Relaxed surfaces of CsAgHfTeSe2 (Cmcm)

Miller indices refer to the conventional cell with roughly a = 4.0 Å, b = 16.5 Å, c = 10.8 Å. A slab's termination, or an adsorbate's site, needn't be the most stable one. Unless it was free, the lattice is the bulk crystal's, which may come from another functional.

A (112) slab (8 Ag, 8 Cs, 8 Hf, 16 Se and 8 Te atoms), relaxed in r2SCAN+rVV10 with the first 16 atoms held:
48
Lattice="8.4591 0 0 1.8931 13.3835 0 0 0 29.4919" pbc="T T F"
Ag 6.361 7.788 13.029
Hf 6.566 4.347 13.164
Hf 7.513 11.038 13.164
Ag 6.771 0.905 13.298
Cs 2.777 7.099 13.995
Se 5.28 9.828 14.163
Te 4.474 0.033 14.519
Se 4.334 3.795 14.632
Se 7.852 2.639 14.86
Te 7.711 6.401 14.973
Se 8.798 9.989 15.329
Cs 2.843 12.719 15.497
Ag 5.414 5.529 16.194
Hf 5.619 2.087 16.328
Hf 6.566 8.779 16.328
Ag 7.718 12.029 16.463
Te 8.035 4.894 8.048
Cs 3.643 4.953 8.39
Se 9.57 13.283 8.38
Se 5.749 7.939 8.62
Ag 7.461 2.437 8.976
Cs 3.063 10.329 9.343
Hf 7.224 6.542 10.163
Ag 6.692 9.612 10.245
Hf 8.28 13.254 10.454
Se 6.114 11.963 10.969
Te 5.58 2.397 11.088
Se 5.118 5.96 11.621
Te 8.767 8.564 11.602
Se 8.628 4.782 11.768
Cs 1.934 1.792 12.103
Se 9.793 12.169 12.215
Se 4.286 7.648 17.277
Cs 1.792 4.642 17.388
Se 3.557 1.652 17.724
Se 7.068 0.474 17.871
Te 5.312 11.253 17.89
Te 6.605 4.037 18.404
Se 7.965 7.854 18.523
Hf 5.799 6.564 19.038
Ag 7.386 10.206 19.246
Hf 6.854 13.275 19.329
Cs 2.556 9.489 20.149
Ag 4.725 3.997 20.516
Se 8.33 11.878 20.872
Cs 8.543 1.481 21.101
Se 4.508 6.535 21.112
Te 4.15 1.54 21.444

A (112) slab (12 Ag, 12 Cs, 12 Hf, 24 Se and 12 Te atoms), relaxed in r2SCAN+rVV10 with the first 16 atoms held:
72
Lattice="8.4591 0 0 1.8931 13.3835 0 0 0 35.8209" pbc="T T F"
Ag 5.414 5.529 16.194
Hf 5.619 2.087 16.328
Hf 6.566 8.779 16.328
Ag 7.718 12.029 16.463
Cs 1.83 4.84 17.16
Se 4.334 7.569 17.327
Te 5.421 11.157 17.683
Se 3.387 1.535 17.797
Se 6.905 0.38 18.024
Te 6.765 4.142 18.137
Se 7.852 7.73 18.494
Cs 1.896 10.459 18.661
Ag 4.467 3.27 19.358
Hf 5.619 6.52 19.493
Hf 6.566 13.212 19.493
Ag 6.771 9.77 19.627
Te 8.032 4.664 7.94
Se 9.579 13.166 8.476
Se 5.729 7.772 8.667
Cs 3.274 5.095 8.943
Ag 7.36 2.311 9.022
Cs 3.255 10.342 9.031
Hf 7.312 6.328 10.022
Ag 6.879 9.46 10.224
Hf 8.219 13.136 10.509
Te 9.195 8.24 10.961
Se 6.099 11.762 10.986
Te 5.54 2.325 11.131
Cs 1.813 1.396 11.681
Se 8.787 4.553 11.78
Se 5.373 5.978 11.784
Se 9.661 12.042 12.32
Ag 7.012 7.996 12.725
Ag 6.716 0.928 13.266
Hf 6.794 4.359 13.256
Hf 7.325 11.11 13.371
Cs 2.754 7.055 13.813
Se 5.339 9.582 14.066
Te 4.37 0.037 14.475
Se 4.379 3.719 14.667
Se 7.881 2.483 14.943
Te 7.76 6.451 14.986
Se 8.793 9.997 15.287
Cs 2.836 12.728 15.528
Cs 0.89 2.571 20.292
Se 3.393 5.301 20.534
Te 4.425 8.848 20.835
Se 4.305 12.816 20.878
Se 7.806 11.58 21.154
Te 5.922 1.878 21.346
Se 6.846 5.717 21.755
Cs 9.431 8.243 22.008
Hf 4.86 4.188 22.45
Ag 3.577 0.987 22.555
Hf 5.391 10.94 22.565
Ag 5.173 7.303 23.096
Se 2.525 3.256 23.501
Se 6.812 9.321 24.037
Se 3.398 10.746 24.041
Cs 8.479 0.519 24.14
Te 6.645 12.974 24.689
Se 6.087 3.537 24.835
Te 2.991 7.058 24.86
Hf 3.966 2.163 25.312
Ag 5.306 5.839 25.597
Hf 4.873 8.971 25.799
Cs 8.93 4.956 26.79
Ag 4.825 12.988 26.799
Cs 8.911 10.203 26.877
Se 6.457 7.527 27.154
Se 2.606 2.132 27.345
Te 4.153 10.635 27.881

A (130) slab (16 Ag, 16 Cs, 16 Hf, 32 Se and 16 Te atoms), relaxed in r2SCAN+rVV10 with the first 32 atoms held:
96
Lattice="14.9073 0 0 1.0102 14.8731 0 0 0 29.3067" pbc="T T F"
Cs 3.565 0.173 12.353
Cs 11.524 7.609 12.353
Ag 14.095 4.858 12.625
Ag 7.146 12.295 12.625
Ag 10.886 0.315 13.449
Ag 3.937 7.752 13.449
Cs 6.508 5.001 13.722
Cs 14.467 12.437 13.722
Te 9.045 2.286 13.958
Te 2.096 9.722 13.958
Se 13.193 1.243 14.105
Se 2.856 5.513 14.105
Se 6.245 8.679 14.105
Se 10.815 12.949 14.105
Hf 11.685 3.449 14.653
Hf 0.757 7.167 14.653
Hf 4.736 10.886 14.653
Hf 8.715 14.604 14.653
Se 5.606 1.385 15.201
Se 10.176 5.656 15.201
Se 13.565 8.822 15.201
Se 3.227 13.092 15.201
Te 14.324 4.613 15.349
Te 7.376 12.049 15.349
Cs 1.954 1.897 15.585
Cs 9.913 9.334 15.585
Ag 12.483 6.583 15.857
Ag 5.535 14.019 15.857
Ag 9.274 2.04 16.681
Ag 2.326 9.477 16.681
Cs 4.897 6.725 16.953
Cs 12.855 14.162 16.953
Te 3.11 1.325 7.932
Te 11.068 8.767 7.929
Cs 12.862 5.646 8.919
Cs 5.911 13.079 8.922
Se 14.091 2.435 9.005
Se 1.477 5.58 8.955
Se 7.142 9.872 9.007
Se 9.436 13.017 8.955
Ag 1.068 0.223 9.231
Ag 9.027 7.662 9.229
Hf 1.68 3.141 9.436
Hf 9.639 10.578 9.437
Cs 7.642 2.883 10.207
Cs 15.604 10.322 10.206
Ag 5.403 6.008 10.44
Ag 13.36 13.447 10.44
Te 10.713 0.707 10.582
Te 3.766 8.141 10.581
Se 4.123 3.836 10.889
Se 12.084 11.275 10.891
Se 7.759 6.691 11.161
Se 15.716 14.128 11.162
Hf 13.412 1.654 11.421
Hf 6.465 9.085 11.422
Hf 2.433 5.776 11.452
Hf 10.393 13.213 11.451
Se 11.827 3.882 11.983
Se 15.084 7.157 12.025
Se 4.878 11.317 11.984
Se 8.136 14.593 12.024
Te 1.071 2.837 12.147
Te 9.031 10.275 12.148
Te 7.386 4.056 17.159
Te 15.345 11.493 17.159
Se 11.635 2.871 17.281
Se 1.197 7.28 17.322
Se 4.687 10.307 17.281
Se 9.156 14.716 17.322
Hf 6.028 1.578 17.886
Hf 10.411 5.216 17.855
Hf 13.986 9.014 17.885
Hf 3.462 12.652 17.856
Se 3.725 3.03 18.146
Se 11.684 10.467 18.145
Se 8.591 7.034 18.418
Se 1.642 14.47 18.418
Te 12.861 6.384 18.726
Te 5.912 13.821 18.725
Ag 2.885 0.726 18.867
Ag 10.844 8.162 18.866
Cs 14.83 3.176 19.099
Cs 7.883 10.614 19.097
Hf 7.731 4.643 19.87
Hf 15.689 12.077 19.87
Ag 4.78 4.228 20.078
Ag 12.738 11.665 20.078
Se 6.858 2.198 20.299
Se 14.816 9.634 20.3
Cs 9.977 0.754 20.381
Se 10.15 4.274 20.351
Cs 3.027 8.189 20.382
Se 3.202 11.709 20.351
Te 6.019 6.189 21.38
Te 13.979 13.626 21.379

A (151) slab (10 Ag, 10 Cs, 10 Hf, 20 Se and 10 Te atoms), relaxed in r2SCAN+rVV10 with the first 20 atoms held:
60
Lattice="11.6042 0 0 -3.4501 12.4795 0 0 0 28.6254" pbc="T T F"
Ag 10.02 4.233 12.027
Se 2.731 0.566 12.152
Te 10.71 1.584 12.203
Cs 2.148 10.858 13.014
Se 6.464 7.19 13.138
Se 7.085 1.769 13.205
Hf 6.774 4.48 13.171
Cs 7.95 10.582 13.329
Te 2.838 7.376 14.14
Se -0.787 8.394 14.191
Ag 3.528 4.726 14.316
Hf 0.282 5.893 14.408
Ag 8.64 7.06 14.501
Se 1.351 3.392 14.626
Te 9.33 4.41 14.677
Cs 4.218 1.205 15.488
Hf 5.394 7.306 15.645
Se 5.084 10.017 15.612
Se 5.705 4.596 15.679
Cs 10.02 0.929 15.803
Se 4.554 9.958 7.427
Cs -0.785 4.651 8.245
Se 9.032 1.586 8.293
Hf 5.859 11.56 8.741
Te 5.331 1.383 8.776
Te -2.973 11.04 8.832
Ag 2.688 11.242 8.767
Se 1.868 2.623 9.3
Ag -0.233 1.159 9.542
Hf 3.03 0.032 9.694
Se 0.534 10.175 9.911
Cs 3.55 7.886 10.26
Se 7.844 4.377 10.652
Cs -2.101 7.874 10.822
Hf 8.263 1.755 10.855
Se 4.859 11.493 11.043
Ag 5.105 1.714 11.466
Te 4.272 4.411 11.626
Se 0.585 5.575 11.683
Hf 1.698 3.131 11.857
Se -2.176 11.18 16.572
Ag 2.095 7.496 16.772
Hf -1.16 8.613 16.972
Te 1.394 10.201 16.98
Se -0.064 6.152 17.089
Te 7.865 7.257 17.161
Ag 7.191 9.931 17.181
Se 7.263 0.382 17.925
Hf 4.132 10.237 17.901
Cs 2.569 3.87 18.202
Se 4.259 7.524 18.16
Cs 8.716 3.864 18.449
Se -0.065 1.48 18.941
Hf -2.568 11.566 19.117
Ag 1.621 12.094 19.056
Ag 9.465 0.057 19.169
Se -1.466 9.1 19.455
Te 6.443 10.004 19.854
Te 3.022 0.227 20.565
Cs 1.575 9.036 20.869

A (151) slab (16 Ag, 16 Cs, 16 Hf, 32 Se and 16 Te atoms), relaxed in r2SCAN+rVV10 with the first 20 atoms held:
96
Lattice="11.6042 0 0 -3.4501 12.4795 0 0 0 36.0471" pbc="T T F"
Cs 10.02 0.929 15.803
Te 1.458 10.203 16.614
Se -2.167 11.221 16.665
Ag 2.148 7.553 16.789
Hf -1.098 8.72 16.882
Ag 7.26 9.886 16.975
Se -0.029 6.219 17.1
Te 7.95 7.237 17.151
Cs 2.838 4.031 17.961
Se 7.154 0.364 18.086
Hf 4.014 10.133 18.119
Se 4.325 7.422 18.153
Cs 8.64 3.755 18.277
Te 3.528 0.55 19.088
Se -0.097 1.568 19.139
Ag 0.768 10.38 19.263
Ag 9.33 0.234 19.449
Hf -2.478 11.546 19.356
Se -1.409 9.046 19.573
Te 6.57 10.063 19.625
Se 4.404 9.91 7.591
Cs -0.884 4.567 8.233
Se 8.853 1.541 8.479
Te 5.044 1.254 8.605
Ag 2.487 11.18 8.842
Te 8.476 10.981 8.949
Hf 5.701 11.52 8.904
Se 1.734 2.586 9.374
Ag 11.242 1.107 9.611
Hf -0.574 12.474 9.82
Se 0.355 10.128 10.058
Cs 3.394 7.864 10.341
Se 7.889 4.33 10.724
Cs 9.412 7.751 10.792
Hf 8.344 1.737 11.099
Se 4.786 11.493 11.237
Ag 5.163 1.645 11.287
Te 4.339 4.401 11.471
Se 0.594 5.617 11.71
Hf 1.785 3.188 11.898
Ag 10.111 4.172 12.005
Se 2.809 0.661 12.309
Te 10.824 1.548 12.33
Se 6.448 7.23 13.119
Cs 8.009 10.57 13.117
Cs 1.966 10.792 13.08
Hf 6.79 4.576 13.243
Se 6.874 1.833 13.271
Ag 3.627 4.654 14.081
Te 2.873 7.343 14.119
Se -0.811 8.391 14.204
Hf 0.338 5.917 14.423
Ag 8.62 7.037 14.477
Se 1.399 3.459 14.639
Te 9.341 4.408 14.667
Cs 4.207 1.235 15.52
Se 5.086 10.042 15.61
Se 5.664 4.645 15.683
Hf 5.403 7.364 15.67
Hf 6.094 0.447 20.564
Se 5.803 3.153 20.558
Cs 1.443 6.874 20.56
Se 2.945 10.238 20.628
Cs 7.414 6.587 20.685
Te 2.149 3.401 21.554
Se 10.163 4.398 21.651
Ag 2.851 0.766 21.77
Hf -0.415 1.911 21.844
Ag 7.938 3.134 22.02
Te 8.613 0.453 22.111
Se -2.761 11.889 22.05
Se 4.617 5.978 22.744
Hf 4.699 3.171 23.046
Cs 0.012 9.673 23.021
Se 5.014 0.546 23.131
Cs 6.128 9.528 23.051
Se 8.854 7.208 23.921
Ag 1.412 3.472 24.184
Hf 9.77 4.607 24.405
Te 0.788 6.199 24.351
Se 10.862 2.148 24.534
Ag 6.607 5.99 24.474
Te 7.197 3.288 24.649
Hf 3.582 6.297 25.027
Se 3.244 8.91 24.959
Se 3.62 3.588 25.493
Cs -1.518 12.41 25.669
Cs 4.569 12.337 25.833
Ag 1.145 8.236 26.292
Ag 5.37 8.602 26.338
Se 7.451 10.027 26.319
Hf 8.438 7.649 26.433
Se 9.512 5.214 26.879
Te 5.758 6.096 27.114
Te -0.958 8.895 27.707
Cs 1.057 5.197 28.142

A (133) slab (10 Ag, 10 Cs, 10 Hf, 20 Se and 10 Te atoms), relaxed in r2SCAN+rVV10 with the first 25 atoms held:
60
Lattice="10.1777 0 0 -3.0971 14.5821 0 0 0 30.2698" pbc="T T F"
Ag -0.616 4.754 12.806
Cs 3.149 4.573 13.01
Te 3.312 11.857 13.018
Hf 0 8.136 13.102
Te 6.865 4.416 13.186
Cs 7.028 11.7 13.194
Ag 0.616 11.519 13.398
Se 7.535 8.074 13.78
Se 8.099 0.437 14.168
Hf 2.36 14.353 14.309
Se -0.282 13.687 14.45
Se 0.282 6.05 14.838
Ag 7.201 2.605 15.22
Cs 0.789 2.424 15.424
Te 0.952 9.708 15.432
Hf 7.817 5.988 15.516
Te 4.505 2.267 15.6
Cs 4.668 9.551 15.608
Ag -1.744 9.37 15.812
Se 5.175 5.925 16.194
Se 2.642 12.871 16.582
Hf 0 12.204 16.723
Se 7.535 11.538 16.864
Se 8.099 3.902 17.252
Ag 4.841 0.457 17.634
Te 0.828 2.439 7.407
Cs 4.758 1.996 8.14
Ag 9.096 1.243 8.781
Se 2.102 11.68 8.925
Se 2.809 4.571 9.619
Se 7.688 3.275 9.715
Hf 0.326 3.904 9.728
Cs 5.674 6.661 10.332
Ag 1.766 6.723 10.404
Te 5.706 13.787 10.442
Cs -0.81 14.135 10.394
Te -0.867 6.517 10.595
Ag 2.987 13.439 10.658
Hf 1.968 10.459 11.043
Se -0.528 10.221 11.437
Hf 7.883 1.571 11.678
Se 5.24 1.052 11.918
Se 0.356 2.467 11.888
Se 2.683 8.245 12.206
Hf 5.527 3.737 17.661
Ag 6.157 7.466 17.994
Te -1.342 7.567 18.044
Te 2.079 0.151 18.17
Cs 2.315 7.687 18.58
Se 0.31 10.974 18.916
Cs 5.359 13.634 18.867
Hf 7.822 10.121 18.994
Se 3.336 4.238 19.052
Se 5.324 9.591 19.146
Se 6.047 1.805 19.521
Hf 3.519 1.848 19.912
Ag -1.372 13.992 20.806
Te 7.625 11.628 21.366
Cs 1.216 12.172 22.135
Se 3.046 1.161 22.21

A (133) slab (16 Ag, 16 Cs, 16 Hf, 32 Se and 16 Te atoms), relaxed in r2SCAN+rVV10 with the first 24 atoms held:
96
Lattice="10.1777 0 0 -3.0971 14.5821 0 0 0 37.5117" pbc="T T F"
Se 2.642 12.871 16.582
Hf 0 12.204 16.723
Se 7.535 11.538 16.864
Se 8.099 3.902 17.252
Ag 4.841 0.457 17.634
Cs 8.607 0.276 17.838
Te -1.408 7.56 17.846
Hf 5.457 3.839 17.93
Te 2.145 0.119 18.014
Cs 2.308 7.402 18.022
Ag 6.073 7.221 18.226
Se 2.815 3.777 18.608
Se 0.282 10.722 18.996
Hf 7.817 10.056 19.137
Se 5.175 9.39 19.278
Se 5.739 1.753 19.666
Ag -0.616 12.89 20.048
Hf 3.097 1.691 20.344
Te 6.409 5.411 20.26
Cs 3.149 12.709 20.252
Cs -0.052 5.254 20.436
Te 6.865 12.552 20.428
Ag 3.713 5.073 20.64
Se 0.455 1.628 21.022
Te 0.915 2.317 7.299
Cs 4.656 2.037 8.07
Ag 9.203 1.128 8.715
Se 1.946 11.625 8.986
Se 7.606 3.052 9.61
Hf 0.367 3.811 9.563
Te -0.956 6.339 9.624
Se 2.786 4.563 9.79
Cs 5.615 6.788 10.381
Te 5.712 13.678 10.386
Cs -0.812 14.154 10.432
Ag 1.446 6.644 10.665
Ag 2.989 13.361 10.654
Hf 1.821 10.421 11.112
Hf 7.924 1.488 11.57
Se -0.666 10.136 11.56
Se 5.261 1.014 11.916
Se 0.23 2.579 11.883
Ag -0.645 5.275 12.207
Se 2.579 8.208 12.268
Te 3.185 11.845 13.047
Te 6.971 4.466 13.065
Cs 3.238 4.618 13.18
Hf -0.021 8.18 13.337
Cs 6.923 11.992 13.381
Ag 0.416 11.476 13.525
Se 7.538 8.081 13.769
Se 8.087 0.391 14.202
Hf 2.402 14.46 14.303
Se -0.282 13.712 14.484
Se 0.206 5.934 14.66
Ag 7.232 2.672 15.116
Cs 0.765 2.409 15.367
Hf 7.725 5.855 15.4
Te 1 9.644 15.486
Te 4.533 2.266 15.59
Cs 4.717 9.553 15.623
Ag -1.72 9.387 15.796
Se 5.147 5.922 16.198
Se 8.083 8.641 21.407
Hf 5.451 7.808 21.492
Se 2.858 7.292 21.652
Se 0.232 14.186 22.112
Ag 7.199 10.76 22.55
Hf -2.419 14.043 22.616
Te 3.988 3.19 22.688
Cs 7.723 3.162 22.77
Te 4.438 10.424 22.785
Cs 0.688 10.511 22.834
Ag 1.368 2.386 23.417
Se 5.197 14.204 23.507
Se 5.85 6.454 23.723
Se 0.66 5.046 23.917
Hf 3.245 5.698 23.998
Se -2.083 12.209 24.518
Ag 4.908 8.552 24.811
Hf 5.477 11.917 24.841
Ag 9.455 1.205 25.142
Te 2.158 8.256 25.4
Cs 5.524 1.313 25.784
Te 1.831 1.207 25.919
Cs 8.537 7.168 26.025
Se 8.468 3.362 26.214
Se 3.545 4.628 26.218
Se 3.308 12.366 26.246
Hf 0.803 3.835 26.253
Se 6.097 9.984 26.657
Hf 3.58 9.981 27.109
Ag 1.796 7.591 28.049
Te 0.584 5.261 28.65
Se 3.154 9.326 29.425
Cs 4.326 5.743 29.5

A (011) slab (6 Ag, 6 Cs, 6 Hf, 12 Se and 6 Te atoms), relaxed in r2SCAN+rVV10:
36
Lattice="4.0018 0 0 0 19.7194 0 0 0 30.7716" pbc="T T F"
Ag 0 4.586 8.257
Te 2.001 6.247 8.836
Se 0 2.416 9.53
Se 2.001 11.855 10.153
Hf 2.001 3.904 10.569
Se 2.001 15.262 10.841
Cs 0 8.633 10.962
Hf 0 13.504 11.022
Cs 0 18.324 10.986
Se 0 5.103 12.058
Te 2.001 1.335 12.47
Ag 2.001 11.614 12.721
Ag 0 2.914 13.446
Te 0 13.256 13.785
Se 2.001 9.423 14.053
Se 0 18.792 14.758
Cs 2.001 5.543 15.03
Hf 2.001 0.835 15.386
Hf 0 10.694 15.386
Cs 2.001 15.846 15.741
Se 0 2.597 16.014
Se 2.001 11.966 16.719
Te 0 8.133 16.987
Ag 0 18.475 17.325
Ag 2.001 9.775 18.05
Te 2.001 0.335 18.302
Se 0 16.286 18.713
Hf 0 7.885 19.75
Cs 0 3.065 19.785
Cs 0 12.756 19.809
Se 2.001 6.127 19.93
Hf 2.001 17.485 20.203
Se 2.001 9.534 20.618
Se 0 18.973 21.242
Te 2.001 15.142 21.936
Ag 0 16.803 22.514

A (001) slab (4 Ag, 4 Cs, 4 Hf, 8 Se and 4 Te atoms), relaxed in r2SCAN+rVV10 with the first 6 atoms held:
24
Lattice="4.0018 0 0 0 16.4381 0 0 0 27.2724" pbc="T T F"
Ag 2.001 0.699 13.636
Cs 0 3.9 13.636
Te 2.001 7.04 13.636
Ag 0 8.918 13.636
Cs 2.001 12.119 13.636
Te 0 15.259 13.636
Te 2.001 9.418 7.876
Ag 0 7.68 8.247
Cs 0 12.482 8.744
Se 2.001 15.054 10.075
Se 0 6.544 10.496
Hf 2.001 8.347 10.514
Hf 0 0.012 11.183
Se 2.001 1.865 11.299
Se 0 10.077 11.315
Se 2.001 1.858 15.958
Se 0 10.084 15.974
Hf 2.001 8.231 16.089
Hf 0 0.128 16.758
Se 2.001 14.763 16.777
Se 0 6.835 17.197
Cs 2.001 4.263 18.528
Ag 2.001 15.899 19.026
Te 0 1.199 19.396

A (010) slab (4 Ag, 4 Cs, 4 Hf, 8 Se and 4 Te atoms), relaxed in r2SCAN+rVV10:
24
Lattice="4.0018 0 0 0 10.8924 0 0 0 32.3988" pbc="T T F"
Cs 0 8.169 8.494
Se 2.001 5.886 10.279
Se 2.001 10.452 10.279
Te 0 2.723 10.78
Ag 2.001 8.169 11.48
Hf 0 0.054 12.084
Hf 0 5.392 12.084
Ag 2.001 2.723 12.652
Te 0 8.169 13.318
Se 2.001 0.444 13.872
Se 2.001 5.002 13.872
Cs 0 2.723 15.948
Cs 2.001 8.169 16.45
Se 0 5.89 18.527
Se 0 10.448 18.527
Te 2.001 2.723 19.081
Ag 0 8.169 19.747
Hf 2.001 5.501 20.315
Hf 2.001 10.838 20.315
Ag 0 2.723 20.918
Te 2.001 8.169 21.618
Se 0 0.44 22.12
Se 0 5.006 22.12
Cs 2.001 2.723 23.904

A (150) slab (10 Ag, 10 Cs, 10 Hf, 20 Se and 10 Te atoms), relaxed in r2SCAN+rVV10 with the first 18 atoms held:
60
Lattice="10.8924 0 0 0 12.9476 0 0 0 28.3629" pbc="T T F"
Cs 8.169 0.037 12.114
Ag 2.723 7.594 12.372
Te 2.723 4.857 12.552
Te 8.169 9.445 13.271
Ag 8.169 6.708 13.451
Cs 2.723 1.317 13.708
Se 0.404 11.392 14.053
Se 5.042 11.392 14.053
Hf 0 8.697 14.181
Hf 5.446 8.697 14.181
Se 5.85 6.002 14.31
Se 10.488 6.002 14.31
Cs 8.169 3.129 14.655
Ag 2.723 10.687 14.912
Te 2.723 7.949 15.092
Te 8.169 12.538 15.811
Ag 8.169 9.8 15.991
Cs 2.723 4.409 16.249
Te 8.169 3.297 8.062
Cs 2.723 7.705 8.561
Ag 8.169 0.719 8.745
Te 2.723 1.65 8.896
Se 0.422 5.132 9.067
Se 5.024 5.132 9.067
Hf 5.535 2.454 9.399
Hf 10.803 2.454 9.399
Se 5.848 12.862 9.397
Se 10.491 12.862 9.397
Cs 8.169 9.863 9.495
Ag 2.723 4.169 9.907
Te 8.169 6.305 10.714
Ag 8.169 3.54 10.797
Cs 2.723 11.359 10.992
Se 0.422 8.342 11.493
Se 5.024 8.342 11.493
Hf 0.012 5.68 11.621
Hf 5.434 5.68 11.621
Se 5.871 2.927 11.903
Se 10.468 2.927 11.903
Se 0.424 1.519 16.46
Se 5.022 1.519 16.46
Hf 5.458 11.714 16.742
Hf 10.881 11.714 16.742
Se 5.869 9.052 16.87
Se 10.47 9.052 16.87
Cs 8.169 6.035 17.371
Ag 2.723 0.907 17.566
Te 2.723 11.089 17.649
Ag 8.169 0.277 18.456
Cs 2.723 7.532 18.868
Hf 0.089 1.992 18.964
Hf 5.357 1.992 18.964
Se 0.402 4.533 18.966
Se 5.045 4.533 18.966
Se 5.869 12.262 19.296
Se 10.47 12.262 19.296
Te 8.169 2.797 19.467
Ag 2.723 3.727 19.618
Cs 8.169 9.689 19.802
Te 2.723 1.15 20.301

A (132) slab (8 Ag, 8 Cs, 8 Hf, 16 Se and 8 Te atoms), relaxed in r2SCAN+rVV10 with the first 24 atoms held:
48
Lattice="10.1777 0 0 4.7204 12.6657 0 0 0 28.9209" pbc="T T F"
Te 11.13 11.354 12.279
Se 10.46 7.65 12.393
Cs 4.668 11.234 12.482
Ag 8.433 11.095 12.717
Se 8.099 2.013 12.806
Hf 5.457 1.385 13.071
Hf 7.817 7.718 13.071
Se 2.815 0.758 13.336
Ag 7.201 4.342 13.425
Cs 10.967 4.203 13.659
Se 5.175 7.786 13.748
Te 4.505 4.082 13.863
Te 8.769 9.705 15.058
Se 8.099 6.001 15.172
Cs 12.486 9.585 15.262
Ag 6.073 9.446 15.496
Se 5.739 0.364 15.585
Hf 5.457 6.069 15.85
Hf 7.817 12.402 15.85
Se 5.175 11.775 16.115
Ag 4.841 2.692 16.204
Cs 8.607 2.554 16.439
Se 2.815 6.137 16.528
Te 2.145 2.433 16.642
Se 11.08 9.074 8.582
Te 8.627 0.802 8.83
Cs 2.228 0.829 9.523
Ag 11.893 11.363 9.523
Cs 2.997 6.167 10.076
Se 10.391 3.745 10.163
Hf 7.945 2.944 10.463
Se 5.33 2.132 10.619
Hf 9.945 9.43 10.707
Ag 9.371 5.954 10.835
Te 6.733 5.684 10.95
Se 7.394 9.444 10.952
Se 5.88 4.343 17.968
Te 6.542 8.103 17.971
Ag 3.904 7.833 18.086
Hf 3.33 4.357 18.213
Se 7.945 11.656 18.302
Hf 5.33 10.844 18.458
Cs 10.278 7.62 18.844
Se 13.061 10.043 18.758
Cs 6.327 0.293 19.398
Ag 1.381 2.424 19.398
Te 10.105 0.32 20.091
Se 2.195 4.713 20.339

A (131) slab (8 Ag, 8 Cs, 8 Hf, 16 Se and 8 Te atoms), relaxed in r2SCAN+rVV10 with the first 17 atoms held:
48
Lattice="10.1777 0 0 2.3602 11.3617 0 0 0 28.2744" pbc="T T F"
Cs 10.125 10.95 11.817
Se 0.455 1.92 12.109
Ag 3.713 10.872 12.078
Se 5.739 7.453 12.607
Hf 3.097 7.685 13.248
Se 10.633 7.917 13.888
Se 3.379 2.088 14.386
Ag 2.481 4.497 14.417
Cs 6.246 4.42 14.678
Te 4.049 10.098 14.689
Hf 0.737 1.544 14.797
Te 9.963 4.353 14.905
Cs 7.765 10.031 14.915
Se 8.272 1.001 15.207
Ag 11.531 9.953 15.176
Se 3.379 6.534 15.706
Hf 10.915 6.766 16.346
Te 6.146 1.367 7.103
Te 4.62 6.266 8.397
Cs 11.071 6.372 8.407
Cs 10.047 0.986 8.49
Se 8.286 4.014 8.648
Ag 7.27 6.314 8.69
Hf 5.801 3.517 8.804
Ag 4.504 0.625 9.025
Se 2.895 2.853 9.075
Se 8.097 8.481 9.635
Hf 5.643 8.473 10.311
Se 2.925 8.846 10.712
Ag 4.887 5.504 11.055
Se 5.764 3.042 11.388
Te 6.401 11.03 11.463
Hf 3.045 2.49 11.593
Te 2.229 5.323 11.792
Cs 8.721 5.519 11.783
Se 8.249 7.083 16.71
Se 0.886 1.125 17.468
Ag 10.082 3.495 17.542
Hf 8.351 0.586 17.682
Te 11.653 9.232 17.939
Cs 3.817 3.086 18.025
Se 5.927 0.03 18.123
Cs 5.284 9.081 18.445
Se 11.231 5.613 18.72
Te 7.609 3.268 18.856
Hf 8.686 5.857 18.889
Ag 9.021 8.972 18.879
Se 7.846 7.375 20.605

A (130) slab (8 Ag, 8 Cs, 8 Hf, 16 Se and 8 Te atoms), relaxed in r2SCAN+rVV10 with the first 20 atoms held:
48
Lattice="10.1777 0 0 0 10.8924 0 0 0 28.4826" pbc="T T F"
Te 2.145 8.169 11.93
Se 5.739 5.85 12.077
Se 5.739 10.488 12.077
Hf 3.097 0 12.625
Hf 3.097 5.446 12.625
Se 0.455 0.404 13.174
Se 0.455 5.042 13.174
Te 4.049 2.723 13.321
Cs 7.765 2.723 13.557
Ag 1.353 2.723 13.829
Ag 2.481 8.169 14.653
Cs 6.246 8.169 14.926
Te 9.963 8.169 15.162
Se 3.379 5.85 15.309
Se 3.379 10.488 15.309
Hf 0.737 0 15.857
Hf 0.737 5.446 15.857
Se 8.272 0.404 16.405
Se 8.272 5.042 16.405
Te 1.689 2.723 16.552
Cs 0.732 8.169 8.37
Te 4.459 8.169 8.446
Ag 7.129 8.169 8.666
Te 6.143 2.723 8.919
Se 7.999 5.83 9.02
Se 7.999 10.509 9.02
Hf 5.525 5.508 9.557
Hf 5.525 10.831 9.557
Cs 10.069 2.723 9.925
Se 2.84 0.403 9.998
Se 2.84 5.043 9.998
Ag 3.929 2.723 10.564
Ag 4.816 8.169 11.195
Cs 8.662 8.169 11.782
Cs 5.35 2.723 16.7
Ag 9.196 2.723 17.288
Ag 10.083 8.169 17.918
Se 0.994 5.849 18.485
Se 0.994 10.489 18.485
Cs 3.942 8.169 18.558
Hf 8.487 0.061 18.925
Hf 8.487 5.385 18.925
Se 6.013 0.383 19.462
Se 6.013 5.063 19.462
Te 7.868 8.169 19.564
Ag 6.882 2.723 19.817
Te 9.552 2.723 20.037
Cs 3.102 2.723 20.112
